Relaxed crystal structures

TiTa3N4 (Pm-3m), relaxed in r2SCAN:
{"group": "Pm-3m", "cell": {"a": 4.361}, "sites": [["Ti", "1a", 0, 0, 0], ["Ta", "3c", 0, 0.5, 0.5], ["N", "1b", 0.5, 0.5, 0.5], ["N", "3d", 0.5, 0, 0]]}

Y3HfN4 (Cmmm), relaxed in r2SCAN:
{"group": "Cmmm", "cell": {"a": 6.789, "b": 9.559, "c": 3.375}, "sites": [["Y", "2a", 0, 0, 0], ["Y", "4f", 0.25, 0.25, 0.5], ["Hf", "2b", 0.5, 0, 0], ["N", "4h", 0.2673, 0, 0.5], ["N", "4i", 0, 0.2606, 0]]}

Hf3TiN4 (R-3m), relaxed in r2SCAN:
{"group": "R-3m", "cell": {"a": 3.161, "c": 30.784}, "sites": [["Hf", "3a", 0, 0, 0], ["Hf", "6c", 0, 0, 0.2471], ["Ti", "3b", 0, 0, 0.5], ["N", "6c", 0, 0, 0.1274], ["N", "6c", 0, 0, 0.3764]]}

Hf3TiN4 (R-3m), relaxed in PBEsol:
{"group": "R-3m", "cell": {"a": 3.141, "c": 30.632}, "sites": [["Hf", "3a", 0, 0, 0], ["Hf", "6c", 0, 0, 0.2472], ["Ti", "3b", 0, 0, 0.5], ["N", "6c", 0, 0, 0.1278], ["N", "6c", 0, 0, 0.3764]]}

ScTa3N4 (Pm-3m), relaxed in r2SCAN:
{"group": "Pm-3m", "cell": {"a": 4.401}, "sites": [["Sc", "1a", 0, 0, 0], ["Ta", "3c", 0, 0.5, 0.5], ["N", "1b", 0.5, 0.5, 0.5], ["N", "3d", 0.5, 0, 0]]}

Y3HfN4 (C2/m), relaxed in r2SCAN:
{"group": "C2/m", "cell": {"a": 11.238, "b": 3.373, "c": 5.873, "beta": 100.32}, "sites": [["Hf", "2a", 0, 0, 0], ["Y", "2d", 0, 0.5, 0.5], ["Y", "4i", 0.2497, 0, 0.7516], ["N", "4i", 0.1211, 0, 0.357], ["N", "4i", 0.6153, 0, 0.886]]}
